Relaxed structures from a DFT study of Se on In's site in free-standing monolayer InSe

They can include metastable forms and reference structures, such as a clean host or a free molecule. Learned potentials proposed many of the starting structures, and made any amorphous part.

A slab (In71Se73, net moment 1 μB), relaxed in r2SCAN+rVV10:
144
Lattice="24.0428 0 0 -12.0214 20.8217 0 0 0 21" pbc="T T F"
Se -9.712 19.564 7.302
Se 12.119 16.025 7.359
Se 10.129 19.52 7.37
Se -7.862 16.099 7.589
Se 7.87 16.117 7.584
Se 14.085 12.639 7.699
Se 10.007 12.678 7.702
Se -5.889 19.676 7.676
Se 8.046 2.332 7.827
Se 6.01 5.793 7.837
Se 10.045 5.779 7.846
Se 3.989 9.227 7.844
Se 8.009 9.231 7.795
Se 12.048 9.216 7.798
Se -5.943 12.645 7.775
Se -1.971 12.674 7.84
Se 1.989 12.69 7.833
Se 5.966 12.679 7.762
Se -3.925 16.166 7.764
Se 0.041 16.192 7.849
Se -1.925 19.676 7.839
Se 12.082 2.319 7.898
Se -0.005 2.373 7.939
Se 3.964 2.381 7.873
Se 1.989 5.751 7.946
Se 14.076 5.751 7.911
Se -3.969 9.163 7.912
Se -0.005 9.186 7.913
Se 16.081 9.177 7.861
Se 3.992 16.195 7.85
Se 2.102 19.687 7.94
Se 18.096 5.676 8.018
Se 6.085 19.672 8.002
Se 16.12 2.294 8.059
Se -1.978 5.646 8.122
Se 20.146 2.249 8.2
In -11.789 20.632 8.416
In 10.084 17.141 8.576
In -9.959 17.279 8.623
In 12.063 13.845 8.884
In -5.957 17.361 8.944
In -7.954 20.792 8.92
In 10.027 10.389 9.035
In -7.966 13.839 8.962
In 7.996 13.852 8.957
In 8.323 20.6 8.978
In 8.056 0.003 9.071
In 6.028 3.479 9.106
In 10.041 3.472 9.129
In 8.021 6.933 9.103
In 12.045 6.929 9.126
In -5.971 10.37 9.128
In 1.999 10.384 9.139
In 6.005 10.387 9.078
In 14.058 10.373 9.062
In -3.98 13.861 9.064
In 0.008 13.867 9.116
In 3.997 13.85 9.081
In 6.031 17.28 9.114
In -1.974 17.351 9.095
In 12.07 0.004 9.163
In 14.054 3.466 9.23
In 4.008 6.927 9.152
In 16.076 6.899 9.203
In -1.988 10.379 9.168
In 2.013 17.35 9.166
In 2.013 3.467 9.338
In -3.978 6.9 9.29
In 0.034 6.912 9.281
In 4.065 20.813 9.327
In 18.083 3.421 9.416
In -1.9 3.384 9.539
Se 0.762 0.464 10.863
In 9.882 17.315 11.327
Se 9.474 20.022 11.284
In 13.943 17.393 11.392
In 4.07 0.017 11.701
In 8.001 13.929 11.748
In -8.048 13.955 11.743
In 11.987 13.998 11.675
In -6.031 17.398 11.731
In 10.02 10.448 11.817
In 14.001 10.483 11.843
In -4.027 13.904 11.846
In 7.985 0.019 11.861
In 11.97 0.016 11.945
In 6.003 3.495 11.887
In 10.01 3.491 11.915
In 4.011 6.975 11.936
In 8.014 6.962 11.889
In 12.017 6.975 11.911
In 2.002 10.422 11.926
In 6.023 10.445 11.861
In -6.026 10.467 11.911
In -0.016 13.889 11.9
In 3.991 13.881 11.865
In -2.034 17.363 11.88
In 5.969 17.384 11.904
In 14.007 3.5 12.013
In 16.011 7.004 11.987
In -2.009 10.433 11.952
In 1.967 17.355 11.951
In 19.335 0.396 12.137
In 1.867 3.47 12.142
In -4.008 6.993 12.067
In 0.021 6.958 12.068
In 3.896 20.816 12.107
In 18.027 3.581 12.196
In -1.85 3.396 12.341
Se -10.313 19.823 12.491
Se 11.922 16.428 12.778
Se -8.174 16.351 12.881
Se 10.037 12.819 13.002
Se 13.959 12.863 13.016
Se 8.116 16.289 12.975
Se 4.033 2.241 13.103
Se 8.038 9.303 13.13
Se 12.01 9.324 13.134
Se -6.086 12.83 13.106
Se 6.054 12.786 13.102
Se -4.09 16.228 13.091
Se -6.048 19.648 13.097
Se 8.003 2.316 13.158
Se 11.982 2.325 13.232
Se 6.033 5.799 13.181
Se 10.015 5.814 13.178
Se 13.995 5.839 13.243
Se 4.048 9.317 13.181
Se 15.979 9.364 13.183
Se -2.042 12.777 13.174
Se 2.002 12.753 13.175
Se -0.053 16.195 13.186
Se 3.996 16.173 13.172
Se -2.07 19.667 13.169
Se 15.974 2.335 13.347
Se -2.017 5.879 13.349
Se 2.078 5.879 13.307
Se 0.004 9.328 13.253
Se -4.042 9.361 13.252
Se 1.872 19.635 13.291
Se 17.979 5.931 13.374
Se 5.801 19.53 13.449
Se 19.996 2.475 13.587
Se 0.087 2.489 13.698

A slab (In71Se73, charge +1), relaxed in r2SCAN+rVV10:
144
Lattice="24.0428 0 0 -12.0214 20.8217 0 0 0 21" pbc="T T F"
Se 4.033 2.329 7.776
Se 8.024 2.313 7.835
Se 12.026 2.315 7.825
Se 16.027 2.314 7.837
Se 20.017 2.329 7.779
Se -1.999 5.803 7.808
Se 2.006 5.804 7.805
Se 6.015 5.792 7.836
Se 10.023 5.787 7.827
Se 14.028 5.786 7.828
Se 18.035 5.792 7.839
Se -4.003 9.263 7.829
Se 0.003 9.254 7.843
Se 4.011 9.263 7.827
Se 8.018 9.257 7.826
Se 12.025 9.255 7.828
Se 16.032 9.256 7.828
Se -6.001 12.722 7.828
Se -1.998 12.727 7.831
Se 2.005 12.727 7.83
Se 6.008 12.723 7.827
Se 10.017 12.723 7.839
Se 14.033 12.722 7.84
Se -7.996 16.189 7.809
Se -4.005 16.196 7.842
Se 0.004 16.193 7.829
Se 4.012 16.197 7.841
Se 8.004 16.189 7.808
Se 12.026 16.171 7.782
Se -5.992 19.656 7.806
Se -1.993 19.662 7.825
Se 2.001 19.662 7.826
Se 6 19.657 7.806
Se 0.004 2.267 8.108
Se -10.056 19.691 8.103
Se 10.065 19.692 8.105
In 12.025 0.005 9.104
In 4.112 0.061 9.104
In 19.939 0.061 9.105
In 2.11 3.531 9.105
In 6.029 3.48 9.101
In 10.031 3.477 9.105
In 14.02 3.477 9.107
In 18.022 3.48 9.105
In 21.94 3.531 9.107
In 0.004 6.943 9.109
In 8.027 6.948 9.106
In 12.025 6.942 9.106
In 16.023 6.948 9.109
In -4.005 6.958 9.105
In 4.013 6.958 9.102
In -6.01 10.41 9.108
In -2.003 10.418 9.111
In 2.01 10.419 9.11
In 6.018 10.411 9.106
In 10.021 10.402 9.108
In 14.028 10.402 9.109
In -7.998 13.873 9.105
In -3.999 13.877 9.11
In 0.004 13.883 9.11
In 4.007 13.878 9.11
In 8.005 13.873 9.104
In 12.025 13.867 9.107
In 10.022 17.237 9.108
In 14.029 17.238 9.108
In -6.006 17.352 9.109
In -1.993 17.352 9.109
In 2.001 17.352 9.109
In 6.014 17.353 9.108
In -3.988 20.818 9.101
In 3.996 20.817 9.102
In 0.005 0.001 9.396
In 12.025 0.006 11.89
In 4.158 0.075 11.861
In 19.894 0.076 11.863
In 6.033 3.482 11.895
In 10.032 3.479 11.89
In 14.018 3.479 11.892
In 18.017 3.483 11.899
In 2.144 3.561 11.863
In 21.905 3.561 11.865
In 0.004 6.947 11.897
In 8.029 6.948 11.891
In 12.025 6.942 11.893
In 16.021 6.948 11.894
In -4.013 6.968 11.896
In 4.02 6.968 11.893
In -6.011 10.41 11.893
In -2.002 10.42 11.896
In 2.01 10.42 11.895
In 6.018 10.41 11.892
In 10.022 10.401 11.893
In 14.028 10.4 11.894
In -7.992 13.861 11.896
In -3.998 13.876 11.895
In 0.004 13.882 11.895
In 4.005 13.877 11.895
In 8 13.862 11.895
In 12.026 13.862 11.901
In 10.013 17.191 11.866
In 14.039 17.188 11.866
In -6.002 17.35 11.897
In -1.992 17.351 11.894
In 1.999 17.352 11.894
In 6.011 17.351 11.896
In -3.975 20.818 11.891
In 3.983 20.818 11.892
Se 0.007 0.001 12.275
Se 0.003 2.48 13.034
Se -9.864 19.581 13.035
Se 9.875 19.584 13.035
Se 4.033 2.327 13.219
Se 8.027 2.313 13.161
Se 12.025 2.315 13.172
Se 16.023 2.313 13.163
Se 20.017 2.327 13.221
Se -2.007 5.817 13.198
Se 2.015 5.816 13.196
Se 6.017 5.793 13.162
Se 10.023 5.786 13.172
Se 14.026 5.786 13.173
Se 18.033 5.794 13.165
Se -4.006 9.267 13.178
Se 0.004 9.257 13.166
Se 4.013 9.266 13.176
Se 8.018 9.256 13.174
Se 12.025 9.254 13.174
Se 16.032 9.256 13.175
Se -5.997 12.717 13.177
Se -1.997 12.727 13.177
Se 2.005 12.727 13.176
Se 6.005 12.718 13.176
Se 10.015 12.72 13.165
Se 14.035 12.719 13.166
Se -7.985 16.172 13.198
Se -4.001 16.195 13.165
Se 0.004 16.193 13.175
Se 4.01 16.196 13.164
Se 7.995 16.174 13.197
Se 12.025 16.172 13.224
Se -5.974 19.659 13.195
Se -1.988 19.663 13.175
Se 1.996 19.663 13.175
Se 5.983 19.658 13.194

A slab (In71Se73, charge +1), relaxed in r2SCAN+rVV10:
144
Lattice="24.0428 0 0 -12.0214 20.8217 0 0 0 21" pbc="T T F"
Se 12.024 16.103 7.512
Se -7.948 16.123 7.584
Se 7.956 16.125 7.589
Se -9.912 19.578 7.613
Se 9.918 19.58 7.605
Se 7.999 2.318 7.747
Se 12.025 2.31 7.736
Se 16.05 2.318 7.747
Se 10.013 5.768 7.728
Se 14.037 5.768 7.729
Se -3.979 9.226 7.742
Se 3.985 9.226 7.742
Se 7.999 9.223 7.708
Se 12.025 9.22 7.693
Se 16.05 9.224 7.707
Se -5.976 12.684 7.684
Se -1.988 12.704 7.723
Se 1.995 12.704 7.723
Se 5.983 12.685 7.685
Se 10 12.672 7.652
Se 14.05 12.673 7.654
Se -3.983 16.184 7.686
Se 0.004 16.19 7.709
Se 3.989 16.183 7.684
Se -5.983 19.668 7.663
Se -1.997 19.672 7.725
Se 2.005 19.672 7.727
Se 5.989 19.667 7.663
Se 3.951 2.387 7.764
Se 20.096 2.389 7.767
Se 5.994 5.779 7.753
Se 18.055 5.779 7.754
Se 0.003 9.214 7.784
Se -1.969 5.723 7.872
Se 1.975 5.722 7.872
Se 0.002 2.283 8.01
In 12.023 20.615 8.648
In 10.007 17.207 8.787
In 14.044 17.201 8.787
In 4.064 0.04 8.902
In 19.986 0.039 8.898
In -7.988 13.833 8.926
In 7.996 13.832 8.926
In 12.024 13.816 8.885
In -6.002 17.335 8.916
In 6.007 17.335 8.917
In 8.024 -0.002 8.999
In 12.025 0.002 9.013
In 16.027 -0.001 9
In 6.009 3.481 9.038
In 10.021 3.466 9.014
In 14.028 3.466 9.015
In 18.038 3.482 9.039
In 8.013 6.926 9.01
In 12.025 6.919 8.996
In 16.036 6.927 9.011
In -5.994 10.383 8.99
In -1.995 10.403 9.031
In 2.002 10.404 9.031
In 6 10.383 8.99
In 10.015 10.369 8.961
In 14.034 10.369 8.961
In -3.995 13.868 8.972
In 0.004 13.879 8.996
In 4.001 13.869 8.973
In -1.994 17.348 8.984
In 2.002 17.348 8.984
In -3.999 6.937 9.057
In 0.003 6.944 9.14
In 4.005 6.937 9.056
In 2.05 3.479 9.272
In 21.998 3.482 9.272
Se 12.029 20.669 11.484
In 10.05 17.19 11.551
In 14.004 17.176 11.55
In 4.065 0.136 11.67
In 19.985 0.136 11.666
In 10.02 10.382 11.746
In 14.029 10.382 11.746
In 12.023 13.816 11.677
In 8.023 13.872 11.716
In 16.029 13.871 11.716
In -6.026 17.356 11.7
In 6.032 17.356 11.701
In 7.996 0.007 11.79
In 12.026 0.004 11.8
In 16.057 0.008 11.791
In 5.998 3.493 11.829
In 10.02 3.466 11.8
In 14.028 3.466 11.801
In 18.048 3.495 11.83
In 8.019 6.936 11.796
In 12.024 6.926 11.782
In 16.03 6.937 11.797
In -4.014 6.989 11.839
In 4.02 6.988 11.838
In -6.017 10.426 11.775
In -2.005 10.442 11.818
In 2.012 10.441 11.818
In 6.024 10.427 11.775
In -4.01 13.897 11.757
In 0.004 13.903 11.782
In 4.018 13.898 11.758
In -2.004 17.361 11.768
In 2.012 17.36 11.769
In 0.003 6.988 11.924
In -1.902 3.507 12.067
In 1.906 3.506 12.067
Se -10.2 19.65 12.665
Se 10.213 19.663 12.671
Se 12.024 16.161 12.937
Se 12.025 9.254 13.037
Se 10.027 12.721 12.99
Se 14.023 12.723 12.987
Se -6.029 12.759 13.03
Se 6.038 12.761 13.03
Se -8.058 16.226 12.97
Se -4.044 16.225 13.015
Se 4.051 16.225 13.018
Se 8.069 16.229 12.965
Se -6.105 19.656 13.007
Se 6.115 19.656 13.008
Se 4.025 2.29 13.137
Se 8.009 2.307 13.073
Se 12.024 2.31 13.079
Se 16.039 2.308 13.075
Se 20.023 2.289 13.134
Se 6.023 5.798 13.099
Se 10.023 5.78 13.07
Se 14.025 5.781 13.07
Se 18.026 5.8 13.1
Se -4.029 9.315 13.092
Se 0.003 9.338 13.128
Se 4.035 9.315 13.092
Se 8.024 9.262 13.051
Se 16.025 9.264 13.052
Se -2.013 12.775 13.062
Se 2.021 12.775 13.062
Se 0.004 16.221 13.052
Se -2.023 19.666 13.057
Se 2.032 19.667 13.057
Se -2.046 5.9 13.185
Se 2.052 5.899 13.183
Se 0.002 2.564 13.488

A slab (In71Se73, charge +1, net moment 2 μB), relaxed in r2SCAN+rVV10:
144
Lattice="24.0428 0 0 -12.0214 20.8217 0 0 0 21" pbc="T T F"
Se -9.876 19.584 7.732
Se 8.031 2.32 7.848
Se 4.015 2.374 7.787
Se -5.993 12.698 7.85
Se -7.967 16.14 7.765
Se -3.98 16.18 7.832
Se 11.974 16.16 7.789
Se -5.939 19.653 7.764
Se -1.971 19.664 7.849
Se 12.037 2.313 7.867
Se 16.041 2.31 7.891
Se 20.042 2.311 7.902
Se 0.011 2.364 7.923
Se -1.993 5.763 7.906
Se 2.004 5.793 7.877
Se 6.018 5.804 7.854
Se 10.026 5.787 7.861
Se 14.035 5.78 7.874
Se 18.042 5.777 7.891
Se -3.996 9.239 7.879
Se 0.003 9.246 7.881
Se 12.024 9.248 7.862
Se 16.037 9.243 7.868
Se 4.007 9.261 7.867
Se 8.014 9.256 7.862
Se -1.991 12.714 7.861
Se 2.008 12.723 7.871
Se 6.006 12.724 7.868
Se 10.005 12.711 7.857
Se 14.028 12.71 7.851
Se 0.017 16.191 7.861
Se 4.017 16.198 7.882
Se 8.007 16.192 7.879
Se 9.98 19.631 7.926
Se 2.024 19.665 7.879
Se 6.034 19.668 7.906
In -11.906 20.755 8.768
In 4.114 0.045 8.985
In 14.041 17.239 8.986
In 8.05 0 9.107
In 12.04 0.003 9.146
In 6.034 3.491 9.11
In 10.035 3.477 9.135
In 8.027 6.947 9.138
In 12.029 6.938 9.144
In 4.018 6.955 9.143
In -6.003 10.395 9.147
In 6.014 10.41 9.144
In 10.02 10.399 9.139
In 14.029 10.395 9.137
In -7.995 13.853 9.109
In -3.996 13.871 9.124
In 0.005 13.88 9.143
In 8.008 13.866 9.145
In 12.016 13.854 9.114
In -5.994 17.343 9.061
In -1.988 17.349 9.124
In 16.033 0 9.169
In 20.004 0.033 9.217
In 2.068 3.505 9.17
In 14.03 3.472 9.156
In 18.025 3.476 9.178
In 21.997 3.482 9.216
In -4.005 6.939 9.169
In 0.005 6.947 9.17
In 16.031 6.938 9.156
In -1.999 10.409 9.153
In 2.005 10.414 9.151
In 4.007 13.88 9.152
In 6.009 17.346 9.172
In 10.02 17.28 9.173
In 2.008 17.35 9.153
Se -11.878 20.741 11.521
In 4.115 0.109 11.749
In 13.985 17.205 11.75
In -6.021 17.359 11.846
In 8.013 0.005 11.897
In 12.015 0.004 11.932
In 2.009 3.505 11.949
In 6.023 3.494 11.901
In 10.025 3.476 11.92
In 14.021 3.473 11.942
In 8.024 6.946 11.924
In 12.025 6.94 11.931
In 16.025 6.944 11.942
In 4.014 6.957 11.929
In -2.008 10.421 11.938
In 2.002 10.418 11.937
In 6.012 10.411 11.93
In 10.019 10.402 11.925
In 14.025 10.404 11.922
In 18.027 10.416 11.933
In -4.012 13.886 11.909
In -0.006 13.886 11.929
In 4.001 13.88 11.937
In 8.005 13.869 11.931
In 12.008 13.862 11.904
In 16.025 13.882 11.899
In -2.01 17.355 11.908
In 1.993 17.352 11.939
In 16.016 0.002 11.956
In 20.01 0.013 11.997
In 18.024 3.477 11.966
In 22.017 3.486 11.996
In -4.014 6.952 11.956
In 0.001 6.956 11.955
In 5.998 17.345 11.957
In 9.991 17.332 11.952
Se -10.138 19.736 12.761
Se -8.048 16.247 13.136
Se -6.071 19.671 13.135
Se 0.013 2.341 13.219
Se 4.017 2.302 13.175
Se 8.005 2.311 13.176
Se 12.013 2.314 13.21
Se 16.02 2.315 13.229
Se -2.001 5.803 13.243
Se 2.015 5.803 13.227
Se 6.015 5.785 13.196
Se 10.018 5.782 13.203
Se 14.023 5.786 13.216
Se 18.028 5.793 13.23
Se -4.012 9.27 13.219
Se -0.003 9.268 13.22
Se 4.008 9.26 13.211
Se 8.016 9.254 13.205
Se 12.024 9.257 13.204
Se 16.026 9.262 13.211
Se -6.023 12.747 13.19
Se -2.018 12.741 13.204
Se 1.995 12.73 13.212
Se 6.006 12.722 13.212
Se 10.02 12.722 13.198
Se 14.024 12.736 13.178
Se -4.044 16.217 13.161
Se -0.021 16.201 13.204
Se 3.994 16.192 13.221
Se 8.004 16.178 13.229
Se 12.038 16.195 13.178
Se 10.002 19.644 13.218
Se -2.029 19.666 13.189
Se 1.988 19.664 13.219
Se 5.995 19.655 13.246
Se 20.023 2.322 13.268

A slab (In71Se73, charge +1), relaxed in HSE06:
144
Lattice="24.2335 0 0 -12.1167 20.9868 0 0 0 21" pbc="T T F"
Se 12.217 16.164 7.341
Se -9.82 19.732 7.353
Se 10.288 19.717 7.39
Se -7.93 16.224 7.528
Se 7.958 16.255 7.532
Se 14.189 12.747 7.641
Se 10.087 12.783 7.645
Se -5.929 19.818 7.605
Se 8.093 2.349 7.748
Se 8.069 9.306 7.726
Se 12.133 9.297 7.722
Se -5.992 12.745 7.697
Se 6.024 12.783 7.699
Se -3.96 16.286 7.688
Se -1.949 19.821 7.739
Se 12.152 2.34 7.793
Se 3.992 2.404 7.792
Se 6.052 5.836 7.764
Se 10.11 5.829 7.76
Se 14.167 5.809 7.811
Se -4.001 9.241 7.821
Se 0 9.252 7.837
Se 4.021 9.296 7.772
Se 16.198 9.263 7.769
Se -1.985 12.768 7.761
Se 2.012 12.784 7.76
Se 0.036 16.308 7.756
Se 4.028 16.312 7.76
Se 2.09 19.834 7.83
Se 16.207 2.328 7.901
Se -0.004 2.351 7.887
Se 18.222 5.743 7.908
Se 2.002 5.775 7.902
Se 6.087 19.819 7.852
Se -1.993 5.691 8.021
Se 20.281 2.29 8.12
In 10.17 17.306 8.491
In -10.017 17.392 8.592
In -11.82 20.831 8.557
In 8.323 20.779 8.748
In 12.155 13.943 8.82
In -7.958 20.981 8.833
In 10.1 10.467 8.949
In -8.023 13.94 8.878
In 8.064 13.954 8.88
In -5.999 17.483 8.859
In 8.132 0.003 8.967
In 12.141 0.009 9.036
In 6.067 3.51 9.016
In 10.102 3.506 9.02
In 8.076 6.988 9.009
In 12.121 6.99 9.02
In -6.022 10.45 9.02
In 2.017 10.46 9.047
In 6.05 10.464 8.989
In 14.161 10.454 8.968
In -4.008 13.96 8.967
In 0.009 13.969 9.015
In 4.03 13.952 8.987
In 6.068 17.427 8.984
In -1.989 17.482 8.987
In 2.022 17.475 9.039
In 16.172 0.012 9.139
In 14.133 3.504 9.091
In 4.043 6.981 9.065
In 16.178 6.969 9.08
In -2.001 10.456 9.066
In 18.167 3.473 9.239
In -4.01 6.958 9.161
In 0.027 6.966 9.186
In 2.023 3.474 9.257
In -1.91 3.427 9.415
Se 0.586 0.26 11.106
Se 9.337 20.157 11.114
In 9.981 17.333 11.26
In 14.098 17.437 11.373
In 4.163 0.043 11.622
In 12.093 14.065 11.627
In 10.096 10.513 11.748
In -8.088 14.026 11.676
In 8.068 14 11.689
In -6.063 17.514 11.661
In 8.079 0.012 11.771
In 12.06 0.019 11.834
In 6.047 3.519 11.816
In 10.076 3.519 11.821
In 8.073 7.01 11.81
In 12.098 7.027 11.82
In -6.069 10.531 11.818
In 2.023 10.5 11.849
In 6.067 10.51 11.788
In 14.114 10.541 11.765
In -4.048 14 11.764
In -0.01 13.992 11.815
In 4.028 13.98 11.786
In -2.038 17.494 11.787
In 1.986 17.481 11.835
In 6.032 17.473 11.788
In 16.011 0.049 11.937
In 14.082 3.537 11.893
In 4.047 7.024 11.862
In 16.122 7.053 11.879
In -2.02 10.508 11.867
In 18.078 3.599 12.031
In -4.043 7.047 11.95
In 0.026 7.015 11.988
In 1.893 3.453 12.076
In -1.81 3.488 12.225
Se -10.203 19.866 12.485
In 19.805 0.181 12.718
Se 12.024 16.517 12.73
Se -8.185 16.418 12.83
Se 10.115 12.898 12.93
Se 14.089 12.932 12.932
Se 8.169 16.403 12.902
Se 4.076 2.254 13.04
Se 8.097 9.365 13.037
Se 12.106 9.383 13.037
Se -6.109 12.897 13.011
Se 6.095 12.874 13.015
Se -4.097 16.343 12.988
Se -6.06 19.796 12.985
Se 8.069 2.325 13.052
Se 12.072 2.339 13.109
Se 6.08 5.839 13.088
Se 10.091 5.852 13.074
Se 14.101 5.875 13.121
Se -4.072 9.411 13.137
Se 4.075 9.381 13.09
Se 16.116 9.41 13.075
Se -2.045 12.867 13.07
Se 2.024 12.853 13.074
Se -0.033 16.325 13.072
Se 4.038 16.315 13.058
Se -2.058 19.814 13.061
Se 1.923 19.802 13.129
Se 16.073 2.351 13.222
Se -2.052 5.937 13.248
Se 2.09 5.901 13.187
Se 18.121 5.931 13.218
Se 0.006 9.395 13.154
Se 5.759 19.676 13.354
Se 20.12 2.557 13.464
Se 0.062 2.588 13.659

A slab (In71Se73, charge +1), relaxed in HSE06:
144
Lattice="24.2335 0 0 -12.1167 20.9868 0 0 0 21" pbc="T T F"
Se 4.062 2.345 7.795
Se 8.084 2.33 7.848
Se 12.117 2.332 7.836
Se 16.15 2.33 7.848
Se 20.171 2.346 7.795
Se -2.018 5.846 7.823
Se 2.019 5.846 7.823
Se 6.06 5.836 7.848
Se 10.099 5.83 7.837
Se 14.135 5.83 7.837
Se 18.174 5.836 7.848
Se -4.039 9.334 7.838
Se 4.039 9.334 7.838
Se 8.078 9.327 7.836
Se 12.117 9.326 7.837
Se 16.156 9.327 7.836
Se -6.053 12.822 7.838
Se -2.018 12.827 7.84
Se 2.018 12.827 7.84
Se 6.053 12.822 7.838
Se 10.093 12.82 7.847
Se 14.141 12.82 7.848
Se -8.064 16.316 7.823
Se 0 16.322 7.84
Se 8.064 16.315 7.823
Se 12.117 16.294 7.794
Se -6.045 19.813 7.823
Se -2.014 19.818 7.839
Se 2.015 19.818 7.839
Se 6.046 19.812 7.824
Se 0 9.325 7.852
Se -4.041 16.325 7.852
Se 4.042 16.325 7.852
Se 0 2.286 8.124
Se -10.138 19.843 8.122
Se 10.138 19.844 8.122
In 12.117 0.004 9.095
In 4.141 0.06 9.102
In 20.093 0.061 9.102
In 6.075 3.507 9.095
In 10.108 3.504 9.096
In 14.127 3.504 9.096
In 18.158 3.508 9.096
In 2.124 3.557 9.103
In 22.109 3.557 9.104
In -4.043 7.012 9.095
In 0 6.999 9.102
In 4.044 7.012 9.094
In 8.088 7.001 9.096
In 12.117 6.995 9.094
In 16.146 7.001 9.096
In -2.022 10.499 9.098
In 2.022 10.5 9.098
In 6.062 10.491 9.094
In 10.098 10.481 9.096
In 14.136 10.481 9.096
In 18.172 10.491 9.094
In -8.067 13.979 9.094
In -4.035 13.986 9.098
In 0 13.991 9.097
In 4.035 13.986 9.098
In 8.067 13.979 9.095
In 12.117 13.97 9.096
In 10.099 17.369 9.101
In 14.134 17.369 9.103
In -6.056 17.488 9.102
In -2.013 17.488 9.098
In 2.014 17.488 9.099
In 6.057 17.487 9.102
In -4.023 20.983 9.095
In 4.024 20.983 9.095
In 0 0 9.363
In 12.117 0.004 11.895
In 4.185 0.075 11.873
In 20.053 0.073 11.874
In 6.079 3.51 11.904
In 10.108 3.504 11.895
In 14.126 3.504 11.896
In 18.156 3.509 11.904
In 2.154 3.589 11.875
In 22.081 3.588 11.875
In -4.049 7.022 11.899
In 0.001 7.001 11.904
In 4.05 7.022 11.899
In 8.09 7.001 11.895
In 12.117 6.995 11.895
In 16.145 7.001 11.895
In -2.022 10.501 11.898
In 2.022 10.501 11.897
In 6.063 10.491 11.894
In 10.098 10.479 11.895
In 14.136 10.48 11.895
In 18.171 10.491 11.894
In -8.061 13.969 11.899
In -4.034 13.986 11.897
In 0 13.992 11.897
In 4.035 13.986 11.897
In 8.062 13.969 11.899
In 12.117 13.966 11.904
In 10.088 17.326 11.872
In 14.145 17.325 11.874
In -6.054 17.486 11.904
In -2.012 17.488 11.898
In 2.013 17.488 11.898
In 6.056 17.486 11.905
In -4.012 20.983 11.899
In 4.014 20.983 11.9
Se 0.002 0.001 12.272
Se 0.002 2.484 13.009
Se -9.975 19.749 13.002
Se 9.974 19.745 13.005
Se 8.088 2.33 13.147
Se 16.146 2.331 13.148
Se 6.063 5.839 13.147
Se 18.172 5.839 13.147
Se 0 9.331 13.147
Se 10.091 12.816 13.147
Se 14.143 12.816 13.147
Se -4.037 16.322 13.148
Se 4.038 16.322 13.148
Se 4.064 2.347 13.206
Se 12.117 2.332 13.155
Se 20.171 2.347 13.206
Se 10.1 5.83 13.154
Se 14.135 5.831 13.154
Se -2.029 5.864 13.181
Se 2.03 5.864 13.182
Se -4.042 9.34 13.157
Se 4.042 9.34 13.157
Se 8.078 9.327 13.155
Se 12.117 9.324 13.154
Se 16.156 9.327 13.155
Se -6.049 12.817 13.157
Se -2.017 12.827 13.156
Se 2.017 12.827 13.156
Se 6.05 12.817 13.157
Se -8.055 16.298 13.181
Se 0 16.321 13.156
Se 8.056 16.297 13.181
Se 12.116 16.293 13.206
Se -6.027 19.813 13.181
Se -2.008 19.818 13.157
Se 2.009 19.818 13.158
Se 6.028 19.813 13.181
